Relaxed structures from a DFT study of an adlayer of MeCp on Al/Sc-terminated Al3Sc(111)

They can include metastable forms and reference structures, such as a clean host or a free molecule. Learned potentials proposed many of the starting structures, and made any amorphous part.

A slab (Al84C24H28Sc28), relaxed in rev-vdW-DF2 with the first 56 atoms held:
164
Lattice="15.3199 0 0 -7.66 13.2674 0 0 0 27.5" pbc="T T F"
Sc 0 0 6
Al 7.66 0 6
Al 2.736 0.948 6
Al 10.396 0.948 6
Sc 5.471 1.895 6
Al 13.131 1.895 6
Al 0.547 2.843 6
Al 8.207 2.843 6
Al 3.283 3.791 6
Sc 10.943 3.791 6
Al -1.641 4.738 6
Al 6.019 4.738 6
Sc 1.094 5.686 6
Al 8.754 5.686 6
Al -3.83 6.634 6
Al 3.83 6.634 6
Al -1.094 7.581 6
Sc 6.566 7.581 6
Al 1.641 8.529 6
Al 9.301 8.529 6
Sc -3.283 9.477 6
Al 4.377 9.477 6
Al -0.547 10.424 6
Al 7.113 10.424 6
Al -5.471 11.372 6
Sc 2.189 11.372 6
Al -2.736 12.32 6
Al 4.924 12.32 6
Al 6.019 0.316 8.364
Al 13.678 0.316 8.364
Al 1.094 1.264 8.364
Sc 8.754 1.264 8.364
Al 3.83 2.211 8.364
Al 11.49 2.211 8.364
Sc -1.094 3.159 8.364
Al 6.566 3.159 8.364
Al 1.641 4.107 8.364
Al 9.301 4.107 8.364
Sc 4.377 5.054 8.364
Al 12.037 5.054 8.364
Al -0.547 6.002 8.364
Al 7.113 6.002 8.364
Al 2.189 6.95 8.364
Sc 9.848 6.95 8.364
Al -2.736 7.897 8.364
Al 4.924 7.897 8.364
Sc 0 8.845 8.364
Al 7.66 8.845 8.364
Al -4.924 9.793 8.364
Al 2.736 9.793 8.364
Al -2.189 10.74 8.364
Sc 5.471 10.74 8.364
Al 0.547 11.688 8.364
Al 8.207 11.688 8.364
Sc -4.377 12.636 8.364
Al 3.283 12.636 8.364
Sc 12.041 0.629 10.71
Sc 2.184 2.525 10.722
Sc 7.656 4.419 10.741
Sc -2.186 6.326 10.7
Al 8.241 7.253 10.737
Sc 3.289 8.224 10.722
Sc 8.76 10.1 10.712
Sc -1.089 12.011 10.716
Al 4.35 0.593 10.759
Al -0.552 1.567 10.816
Al 7.147 1.572 10.753
Al 9.858 2.536 10.835
Al 4.916 3.505 10.754
Al 12.565 3.488 10.812
Al 0.01 4.457 10.811
Al 10.396 5.346 10.804
Al 2.727 5.378 10.84
Al 5.448 6.29 10.758
Al 0.562 7.261 10.828
Al -4.361 8.231 10.812
Al -1.645 9.17 10.824
Al 6.011 9.205 10.755
Al 1.064 10.078 10.756
Al -3.819 11.049 10.822
Al 3.876 11.052 10.756
Al 6.579 12.014 10.842
Al -6.042 12.958 10.804
Al 1.63 12.987 10.75
Sc 5.476 1.887 13.043
Al 0.475 2.892 13.032
Al 11.429 6.634 13.033
Sc 6.562 7.587 13.034
Sc 2.189 11.37 13.029
Al 10.345 0.891 13.142
Al 13.116 1.979 13.077
Al 8.143 2.746 13.145
Al 3.386 3.776 13.138
Al -1.635 4.713 13.108
Al 8.727 5.78 13.121
Al 3.93 6.613 13.132
Al -1.042 7.628 13.111
Al 9.239 8.473 13.109
Al 1.615 8.599 13.143
Al -0.493 10.412 13.144
Al -5.46 11.45 13.052
Al 2.802 0.929 13.152
Al 4.393 9.495 13.239
Al 7.071 10.392 13.169
Al 4.879 12.26 13.171
Al -2.758 12.376 13.167
Al 6.024 4.734 13.303
Al 0.003 13.262 13.265
Sc 15.297 0.026 13.638
Sc -3.304 9.482 13.601
Sc 10.855 3.779 13.662
Sc 1.163 5.709 13.667
H -0.473 2.431 15.738
C -4.09 8.412 15.75
C -4.67 9.706 15.698
H 9.582 9.91 15.679
C 1.02 0.758 15.807
H 1.981 1.268 15.846
C -0.263 1.365 15.753
C 9.424 3.624 15.807
C 1.42 4.462 15.826
C 10.031 4.908 15.761
C 2.513 5.372 15.832
H 9.487 5.85 15.759
H 10.682 7.477 15.772
C -3.616 10.656 15.839
C 14.084 0.333 15.852
H 13.009 0.475 15.931
H 1.51 3.381 15.851
H 8.352 3.433 15.851
C 11.436 4.731 15.89
H 3.566 5.099 15.867
C 0.221 5.218 15.931
H 3.791 7.917 15.874
C -2.69 8.565 15.902
H -3.73 11.735 15.931
H 10.933 0.521 16.045
C 10.44 2.646 16.001
C 11.683 3.336 16.024
H -0.787 4.819 16.021
H -3.141 5.521 15.965
C 0.584 6.589 15.992
C 2.002 6.693 15.962
C -2.389 9.955 15.987
H 5.451 10.946 16.033
C 7.096 12.355 16.014
C -6.832 12.625 15.953
H 9.199 0.884 16.089
H -1.986 7.752 16.056
H 2.281 8.84 16.058
H -0.222 9.975 16.083
H -0.97 11.587 16.071
H -6.043 11.9 16.127
H 12.651 2.88 16.224
H -0.082 7.431 16.153
H 7.054 10.194 16.187
C 2.793 7.907 16.341
C 10.186 1.232 16.428
C -1.09 10.554 16.433
C 6.457 11.077 16.462
H 2.938 7.925 17.435
H 10.203 1.172 17.53
H -1.051 10.58 17.536
H 6.356 11.081 17.561

A slab (Al84C24H28Sc28), relaxed in rev-vdW-DF2 with the first 56 atoms held:
164
Lattice="15.3199 0 0 -7.66 13.2674 0 0 0 27.5" pbc="T T F"
Sc 0 0 6
Al 7.66 0 6
Al 2.736 0.948 6
Al 10.396 0.948 6
Sc 5.471 1.895 6
Al 13.131 1.895 6
Al 0.547 2.843 6
Al 8.207 2.843 6
Al 3.283 3.791 6
Sc 10.943 3.791 6
Al -1.641 4.738 6
Al 6.019 4.738 6
Sc 1.094 5.686 6
Al 8.754 5.686 6
Al -3.83 6.634 6
Al 3.83 6.634 6
Al -1.094 7.581 6
Sc 6.566 7.581 6
Al 1.641 8.529 6
Al 9.301 8.529 6
Sc -3.283 9.477 6
Al 4.377 9.477 6
Al -0.547 10.424 6
Al 7.113 10.424 6
Al -5.471 11.372 6
Sc 2.189 11.372 6
Al -2.736 12.32 6
Al 4.924 12.32 6
Al 6.019 0.316 8.364
Al 13.678 0.316 8.364
Al 1.094 1.264 8.364
Sc 8.754 1.264 8.364
Al 3.83 2.211 8.364
Al 11.49 2.211 8.364
Sc -1.094 3.159 8.364
Al 6.566 3.159 8.364
Al 1.641 4.107 8.364
Al 9.301 4.107 8.364
Sc 4.377 5.054 8.364
Al 12.037 5.054 8.364
Al -0.547 6.002 8.364
Al 7.113 6.002 8.364
Al 2.189 6.95 8.364
Sc 9.848 6.95 8.364
Al -2.736 7.897 8.364
Al 4.924 7.897 8.364
Sc 0 8.845 8.364
Al 7.66 8.845 8.364
Al -4.924 9.793 8.364
Al 2.736 9.793 8.364
Al -2.189 10.74 8.364
Sc 5.471 10.74 8.364
Al 0.547 11.688 8.364
Al 8.207 11.688 8.364
Sc -4.377 12.636 8.364
Al 3.283 12.636 8.364
Sc 12.036 0.636 10.728
Sc 2.194 2.538 10.7
Sc 7.669 4.425 10.73
Sc -2.188 6.309 10.716
Sc 3.273 8.215 10.721
Sc 8.758 10.119 10.72
Sc -1.089 12.001 10.707
Al 4.394 0.653 10.804
Al -0.54 1.571 10.827
Al 7.104 1.584 10.838
Al 9.828 2.496 10.764
Al 4.935 3.455 10.806
Al 12.628 3.466 10.758
Al -0.022 4.399 10.754
Al 2.783 5.372 10.756
Al 10.389 5.417 10.755
Al 5.48 6.346 10.804
Al 0.53 7.298 10.759
Al 8.196 7.273 10.833
Al -4.362 8.22 10.823
Al 6.019 9.142 10.803
Al -1.651 9.157 10.835
Al 1.075 10.078 10.75
Al -3.81 11.04 10.809
Al 3.875 11.05 10.75
Al 6.573 12.028 10.821
Al -6.029 12.971 10.809
Al 1.631 12.992 10.756
Sc 10.962 3.796 13.043
Al 5.937 4.771 13.023
Sc 1.093 5.694 13.042
Sc 2.196 11.372 13.034
Al 2.772 0.922 13.076
Al 0.521 2.914 13.136
Al 3.256 3.858 13.139
Al 8.841 5.677 13.148
Al 11.454 6.604 13.14
Al 9.336 8.48 13.095
Al 4.358 9.543 13.129
Al -0.449 10.4 13.128
Al 7.03 10.423 13.061
Al -5.414 11.436 13.055
Al 4.871 12.27 13.122
Al -2.767 12.375 13.056
Al 0.08 13.257 13.146
Al 13.122 1.989 13.164
Al 8.312 2.819 13.168
Al 3.78 6.589 13.162
Al -1.015 7.569 13.161
Al 10.405 0.955 13.294
Al -1.63 4.743 13.264
Al 1.639 8.531 13.287
Sc -0.01 0.027 13.611
Sc 6.538 7.591 13.646
Sc -3.255 9.482 13.628
Sc 5.524 1.918 13.651
C -2.351 10.475 15.741
H -1.615 11.275 15.731
C 14.119 0.42 15.838
C 4.357 2.135 15.845
C 5.266 3.222 15.781
H 4.988 4.27 15.779
H 7.113 5.281 15.797
C 6.836 6.33 15.786
C 7.745 7.418 15.837
C -3.762 10.63 15.805
H 8.757 11.254 15.82
H 6.062 11.491 15.757
H -4.303 11.572 15.829
C 8.193 12.182 15.787
C 6.779 12.305 15.751
C 1.078 0.223 15.913
H 13.115 0.835 15.929
H 3.275 2.227 15.888
C 6.582 2.69 15.855
H 7.511 3.254 15.935
C 5.521 6.864 15.879
H 8.827 7.327 15.869
H -1.069 8.649 15.932
C 6.989 8.616 15.946
C -2.063 9.086 15.853
C -4.336 9.34 15.94
C 5.116 0.938 15.973
C 0.011 1.159 15.974
C 6.495 1.278 16.008
H -0.728 3.191 16.035
H 4.594 6.3 15.97
C 5.607 8.275 16.004
C -3.286 8.377 15.998
H 4.506 10.16 15.977
H 2.13 0.455 16.062
H 8.6 0.815 16.11
H 1.042 3.067 16.098
H -2.571 6.338 16.069
H 10.978 6.479 16.07
H 9.929 9.131 16.103
H 7.396 9.612 16.102
H -0.095 12.644 16.067
H -2.948 13.211 16.142
H 3.502 8.713 16.168
C 7.634 0.408 16.444
C 0.106 2.586 16.419
C -3.414 6.949 16.429
C 4.474 9.158 16.43
H 7.654 0.356 17.547
H 0.072 2.629 17.522
H -3.419 6.893 17.532
H 4.499 9.29 17.526

A slab (Al84C24H28Sc28), relaxed in rev-vdW-DF2 with the first 56 atoms held:
164
Lattice="15.3199 0 0 -7.66 13.2674 0 0 0 27.5" pbc="T T F"
Sc 0 0 6
Al 7.66 0 6
Al 2.736 0.948 6
Al 10.396 0.948 6
Sc 5.471 1.895 6
Al 13.131 1.895 6
Al 0.547 2.843 6
Al 8.207 2.843 6
Al 3.283 3.791 6
Sc 10.943 3.791 6
Al -1.641 4.738 6
Al 6.019 4.738 6
Sc 1.094 5.686 6
Al 8.754 5.686 6
Al -3.83 6.634 6
Al 3.83 6.634 6
Al -1.094 7.581 6
Sc 6.566 7.581 6
Al 1.641 8.529 6
Al 9.301 8.529 6
Sc -3.283 9.477 6
Al 4.377 9.477 6
Al -0.547 10.424 6
Al 7.113 10.424 6
Al -5.471 11.372 6
Sc 2.189 11.372 6
Al -2.736 12.32 6
Al 4.924 12.32 6
Al 6.019 0.316 8.364
Al 13.678 0.316 8.364
Al 1.094 1.264 8.364
Sc 8.754 1.264 8.364
Al 3.83 2.211 8.364
Al 11.49 2.211 8.364
Sc -1.094 3.159 8.364
Al 6.566 3.159 8.364
Al 1.641 4.107 8.364
Al 9.301 4.107 8.364
Sc 4.377 5.054 8.364
Al 12.037 5.054 8.364
Al -0.547 6.002 8.364
Al 7.113 6.002 8.364
Al 2.189 6.95 8.364
Sc 9.848 6.95 8.364
Al -2.736 7.897 8.364
Al 4.924 7.897 8.364
Sc 0 8.845 8.364
Al 7.66 8.845 8.364
Al -4.924 9.793 8.364
Al 2.736 9.793 8.364
Al -2.189 10.74 8.364
Sc 5.471 10.74 8.364
Al 0.547 11.688 8.364
Al 8.207 11.688 8.364
Sc -4.377 12.636 8.364
Al 3.283 12.636 8.364
Sc 12.043 0.64 10.707
Sc 2.198 2.541 10.724
Al 4.916 3.509 10.745
Al 12.618 3.48 10.747
Al -0.022 4.403 10.747
Sc 7.662 4.417 10.718
Al 2.765 5.365 10.742
Sc -2.192 6.314 10.719
Al 0.522 7.309 10.748
Sc 3.281 8.218 10.723
Sc 8.756 10.112 10.708
Sc -1.096 12.012 10.728
Al 4.342 0.603 10.755
Al -0.536 1.578 10.836
Al 7.157 1.576 10.76
Al 9.823 2.502 10.754
Al 10.378 5.416 10.754
Al 5.481 6.325 10.834
Al 8.179 7.262 10.802
Al -4.376 8.217 10.838
Al 6.031 9.149 10.82
Al -1.663 9.161 10.806
Al 1.101 10.123 10.83
Al -3.825 11.046 10.829
Al 3.813 11.072 10.8
Al 6.581 12.019 10.835
Al 1.65 12.941 10.836
Al -6.039 12.975 10.802
Sc 5.465 1.904 13.031
Sc 10.931 3.807 13.033
Sc 1.076 5.69 13.031
Al 2.794 0.935 13.139
Al 10.369 1.026 13.148
Al 13.089 2.009 13.123
Al 0.507 2.947 13.141
Al 5.951 4.662 13.137
Al 8.808 5.69 13.132
Al 3.751 6.558 13.114
Al -1.048 7.588 13.137
Al 1.583 8.478 13.139
Al 9.25 8.451 13.078
Al 4.411 9.556 13.054
Al -0.559 10.352 13.062
Al 7.074 10.439 13.116
Al -5.476 11.466 13.06
Al 4.929 12.281 13.069
Al 7.638 0.098 13.173
Al 11.437 6.59 13.159
Al -2.762 12.396 13.153
Al 8.197 2.845 13.267
Al 3.281 3.81 13.26
Al -1.654 4.749 13.274
Sc -3.317 9.48 13.613
Sc 2.16 11.404 13.647
Sc -0.009 0.08 13.658
Sc 6.503 7.522 13.652
H 3.97 7.407 15.7
C 5.059 7.394 15.717
C -4.65 9.787 15.71
H -5.713 10.011 15.672
C 13.997 0.398 15.768
H 12.92 0.541 15.752
C -0.356 1.443 15.808
H -0.579 2.509 15.837
H 5.485 5.199 15.819
C 5.862 6.22 15.787
C -4.077 8.491 15.837
H 0.596 9.574 15.781
C 2.695 10.326 15.846
C 1.281 10.417 15.785
C -3.594 10.735 15.78
H -3.701 11.817 15.805
H 2.224 2.602 15.918
H 10.694 7.556 15.916
C 5.919 8.514 15.879
H 3.266 9.405 15.905
C -2.378 10.018 15.931
C 0.932 11.795 15.852
H -0.075 12.207 15.921
C 7.03 12.432 15.905
C 0.931 0.866 15.984
H 8.987 1.301 16.042
H 9.294 5.973 16.049
C 7.212 6.603 16.006
C 7.245 8.028 16.03
C -2.672 8.626 15.993
H 5.605 9.552 15.952
H 6.581 11.445 15.981
C 3.213 11.645 15.964
C 2.126 12.559 16
C -6.906 12.721 16.014
H 3.087 1.058 16.118
H 10.76 1.233 16.119
H 8.118 4.646 16.083
H -2.068 6.551 16.061
H -0.71 7.695 16.083
H -1.403 10.463 16.102
H 4.256 11.902 16.13
H -6.115 12.003 16.215
H 8.122 8.63 16.253
C 9.837 0.724 16.436
C 2.17 1.605 16.384
C 8.307 5.674 16.429
C -1.742 7.536 16.43
H 9.793 0.773 17.538
H 2.175 1.751 17.478
H 8.368 5.651 17.532
H -1.717 7.488 17.533

A slab (Al84C24H28Sc28), relaxed in rev-vdW-DF2 with the first 56 atoms held:
164
Lattice="15.3199 0 0 -7.66 13.2674 0 0 0 27.5" pbc="T T F"
Sc 0 0 6
Al 7.66 0 6
Al 2.736 0.948 6
Al 10.396 0.948 6
Sc 5.471 1.895 6
Al 13.131 1.895 6
Al 0.547 2.843 6
Al 8.207 2.843 6
Al 3.283 3.791 6
Sc 10.943 3.791 6
Al -1.641 4.738 6
Al 6.019 4.738 6
Sc 1.094 5.686 6
Al 8.754 5.686 6
Al -3.83 6.634 6
Al 3.83 6.634 6
Al -1.094 7.581 6
Sc 6.566 7.581 6
Al 1.641 8.529 6
Al 9.301 8.529 6
Sc -3.283 9.477 6
Al 4.377 9.477 6
Al -0.547 10.424 6
Al 7.113 10.424 6
Al -5.471 11.372 6
Sc 2.189 11.372 6
Al -2.736 12.32 6
Al 4.924 12.32 6
Al 6.019 0.316 8.364
Al 13.678 0.316 8.364
Al 1.094 1.264 8.364
Sc 8.754 1.264 8.364
Al 3.83 2.211 8.364
Al 11.49 2.211 8.364
Sc -1.094 3.159 8.364
Al 6.566 3.159 8.364
Al 1.641 4.107 8.364
Al 9.301 4.107 8.364
Sc 4.377 5.054 8.364
Al 12.037 5.054 8.364
Al -0.547 6.002 8.364
Al 7.113 6.002 8.364
Al 2.189 6.95 8.364
Sc 9.848 6.95 8.364
Al -2.736 7.897 8.364
Al 4.924 7.897 8.364
Sc 0 8.845 8.364
Al 7.66 8.845 8.364
Al -4.924 9.793 8.364
Al 2.736 9.793 8.364
Al -2.189 10.74 8.364
Sc 5.471 10.74 8.364
Al 0.547 11.688 8.364
Al 8.207 11.688 8.364
Sc -4.377 12.636 8.364
Al 3.283 12.636 8.364
Sc 12.035 0.635 10.73
Sc 2.201 2.54 10.711
Sc 7.672 4.437 10.712
Al 10.4 5.413 10.745
Sc -2.182 6.313 10.713
Al 0.538 7.297 10.746
Sc 3.277 8.219 10.717
Sc 8.755 10.113 10.709
Sc -1.091 12.01 10.724
Al 4.389 0.648 10.817
Al -0.536 1.574 10.837
Al 7.104 1.592 10.842
Al 9.819 2.497 10.768
Al 4.941 3.458 10.802
Al 12.623 3.471 10.751
Al -0.019 4.395 10.756
Al 2.791 5.376 10.756
Al 5.48 6.338 10.824
Al 8.193 7.276 10.816
Al -4.352 8.222 10.811
Al 6.019 9.149 10.814
Al -1.649 9.166 10.834
Al 1.069 10.079 10.765
Al -3.823 11.033 10.806
Al 3.873 11.049 10.755
Al 6.572 12.026 10.824
Al -6.044 12.962 10.798
Al 1.63 12.995 10.766
Sc 10.955 3.796 13.039
Al 5.953 4.727 13.049
Sc 1.102 5.702 13.033
Al 9.355 8.482 13.047
Sc 2.195 11.376 13.046
Al -2.803 12.311 13.041
Al 2.71 0.891 13.055
Al 13.109 2.007 13.134
Al 3.268 3.874 13.146
Al 8.855 5.671 13.111
Al -1.001 7.584 13.112
Al 7.045 10.441 13.079
Al -5.457 11.432 13.085
Al 4.865 12.262 13.119
Al 7.746 0.003 13.181
Al 8.27 2.836 13.171
Al 0.53 2.927 13.168
Al -1.632 4.754 13.249
Al 3.798 6.601 13.172
Al 11.461 6.588 13.164
Al 4.37 9.534 13.151
Al -0.46 10.405 13.182
Al 10.397 0.962 13.287
Al 1.646 8.539 13.273
Sc 5.467 1.886 13.627
Sc 6.586 7.571 13.611
Sc 15.257 0.059 13.666
Sc -3.237 9.456 13.662
H 3.567 0.339 15.708
C 4.399 1.035 15.735
H 7.515 5.265 15.673
C 7.128 6.282 15.697
C 13.845 0.287 15.803
H 12.77 0.469 15.825
C 5.774 0.687 15.85
C 4.299 2.45 15.782
H 3.377 3.029 15.811
C 5.767 6.677 15.847
C 7.925 7.456 15.754
H 9.01 7.476 15.768
H 6.281 11.328 15.794
C 6.809 12.276 15.803
C 5.615 2.967 15.937
H -1.601 3.128 15.926
H 4.907 6.015 15.934
C -3.673 8.312 15.91
C 7.057 8.566 15.921
C -4.422 9.522 15.86
H -5.505 9.606 15.905
C -2.19 10.055 15.923
C -3.5 10.6 15.878
H -3.755 11.653 15.936
C -7.111 12.472 15.932
H -1.485 12.947 15.938
C 0.781 0.606 16.016
H 8.565 1.146 16.05
C -0.469 1.28 15.981
C 6.529 1.883 16.012
H -1.374 6.672 16.013
H -4.079 7.306 16.01
H -0.212 8.023 16.004
C 5.716 8.088 16.005
C -2.292 8.635 15.98
H -1.262 10.614 16.036
H -6.357 11.695 16.031
H 0.15 3.348 16.144
H 5.866 4.009 16.108
H 3.58 8.4 16.106
H 7.373 9.593 16.09
H 4.524 9.904 16.099
H 1.731 1.093 16.217
H 8.428 2.911 16.199
C -0.702 2.698 16.395
C -1.195 7.696 16.377
C 7.952 1.957 16.472
C 4.516 8.863 16.455
H -0.845 2.739 17.489
H -1.135 7.651 17.479
H 7.989 1.868 17.571
H 4.484 8.891 17.558

A slab (Al84C30H35Sc28), relaxed in rev-vdW-DF2 with the first 56 atoms held:
177
Lattice="15.3199 0 0 -7.66 13.2674 0 0 0 27.5" pbc="T T F"
Sc 0 0 6
Al 7.66 0 6
Al 2.736 0.948 6
Al 10.396 0.948 6
Sc 5.471 1.895 6
Al 13.131 1.895 6
Al 0.547 2.843 6
Al 8.207 2.843 6
Al 3.283 3.791 6
Sc 10.943 3.791 6
Al -1.641 4.738 6
Al 6.019 4.738 6
Sc 1.094 5.686 6
Al 8.754 5.686 6
Al -3.83 6.634 6
Al 3.83 6.634 6
Al -1.094 7.581 6
Sc 6.566 7.581 6
Al 1.641 8.529 6
Al 9.301 8.529 6
Sc -3.283 9.477 6
Al 4.377 9.477 6
Al -0.547 10.424 6
Al 7.113 10.424 6
Al -5.471 11.372 6
Sc 2.189 11.372 6
Al -2.736 12.32 6
Al 4.924 12.32 6
Al 6.019 0.316 8.364
Al 13.678 0.316 8.364
Al 1.094 1.264 8.364
Sc 8.754 1.264 8.364
Al 3.83 2.211 8.364
Al 11.49 2.211 8.364
Sc -1.094 3.159 8.364
Al 6.566 3.159 8.364
Al 1.641 4.107 8.364
Al 9.301 4.107 8.364
Sc 4.377 5.054 8.364
Al 12.037 5.054 8.364
Al -0.547 6.002 8.364
Al 7.113 6.002 8.364
Al 2.189 6.95 8.364
Sc 9.848 6.95 8.364
Al -2.736 7.897 8.364
Al 4.924 7.897 8.364
Sc 0 8.845 8.364
Al 7.66 8.845 8.364
Al -4.924 9.793 8.364
Al 2.736 9.793 8.364
Al -2.189 10.74 8.364
Sc 5.471 10.74 8.364
Al 0.547 11.688 8.364
Al 8.207 11.688 8.364
Sc -4.377 12.636 8.364
Al 3.283 12.636 8.364
Sc 12.039 0.63 10.712
Sc 2.201 2.505 10.732
Sc 7.681 4.447 10.735
Sc -2.18 6.315 10.687
Al 8.259 7.286 10.743
Sc 3.269 8.22 10.726
Al 5.996 9.192 10.737
Sc 8.733 10.108 10.688
Sc -1.072 12.021 10.69
Al 4.407 0.614 10.833
Al -0.546 1.565 10.821
Al 7.105 1.591 10.811
Al 9.86 2.541 10.829
Al 4.945 3.461 10.823
Al 12.566 3.482 10.801
Al 0.028 4.449 10.805
Al 2.733 5.38 10.827
Al 10.422 5.39 10.848
Al 5.438 6.282 10.762
Al -4.362 8.26 10.8
Al -1.668 9.185 10.84
Al 1.048 10.08 10.767
Al -3.827 11.026 10.774
Al 3.864 11.047 10.754
Al 6.571 12.017 10.82
Al -6.034 12.916 10.815
Al 1.64 12.994 10.75
Al 0.531 7.272 10.863
Al 2.756 0.811 13.04
Al -1.616 4.702 13.039
Sc 6.569 7.602 13.021
Sc 2.185 11.373 13.039
Al 13.132 1.972 13.086
Al 8.202 2.769 13.086
Al 0.493 2.873 13.055
Al 3.347 3.846 13.095
Al 8.75 5.843 13.104
Al 3.911 6.622 13.14
Al -3.804 6.835 13.088
Al 1.581 8.621 13.145
Al 7.048 10.377 13.089
Al -5.363 11.28 13.129
Al -2.775 12.122 13.073
Al 0.093 13.257 13.106
Al 10.379 0.919 13.174
Al 6.011 4.791 13.176
Al -1.178 7.705 13.159
Al 4.378 9.49 13.238
Al 4.87 12.252 13.158
Al 9.321 8.559 13.257
Al -0.573 10.431 13.253
Sc 5.453 1.853 13.597
Sc 10.896 3.847 13.585
Sc 1.114 5.732 13.629
Sc 7.645 13.231 13.594
Sc -3.281 9.473 14.41
H 3.611 0.167 15.636
C 5.826 0.48 15.643
C 10.049 5.092 15.601
H 9.433 5.99 15.574
H -1.442 12.734 15.588
C 4.453 0.85 15.669
C 11.469 5.052 15.698
H -3.193 5.916 15.701
C 0.858 0.777 15.791
C -0.529 1.081 15.782
H 1.673 1.492 15.842
H -0.963 2.075 15.808
C 9.568 3.766 15.773
C 0.982 4.573 15.847
C -0.073 5.524 15.821
C 6.418 13.121 15.832
C 6.593 1.655 15.874
C 4.389 2.249 15.902
H 0.868 3.496 15.919
H 8.523 3.492 15.858
C 11.843 3.706 15.95
H 6.716 4.695 15.889
H -1.135 5.299 15.865
C 2.207 5.29 15.894
C 1.923 6.683 15.93
C 0.51 6.82 15.855
H -0.023 7.764 15.924
H 2.591 8.745 15.936
H 7.69 9.899 15.899
C 7.355 12.051 15.92
C -6.67 12.63 15.865
H 5.34 13.002 15.922
H 9.891 0.871 15.975
H 7.67 1.663 16.012
C 10.673 2.905 16.017
H 3.202 4.866 15.994
H 3.909 7.553 15.974
H 5.988 10.384 16.044
H -5.734 12.09 15.974
H 3.479 2.822 16.064
C 5.709 2.754 16.056
H -0.081 10.037 16.132
H 12.85 3.358 16.164
C 2.886 7.759 16.327
C 7.015 10.652 16.335
H 11.574 1.017 16.523
C 10.592 1.505 16.542
H 10.619 7.562 16.487
C -4.054 8.432 16.518
C -4.482 9.779 16.546
H -5.516 10.109 16.537
C 6.064 4.12 16.569
C -2.636 8.424 16.596
C -3.328 10.601 16.644
H 5.164 4.728 16.731
H -2.01 7.538 16.667
C -2.178 9.767 16.693
H -3.315 11.684 16.746
C -0.771 10.213 16.975
H -0.74 11.288 17.202
H 2.921 7.834 17.428
H 7.087 10.568 17.434
H 6.587 4.04 17.536
H 10.25 1.521 17.591
H -0.366 9.677 17.848
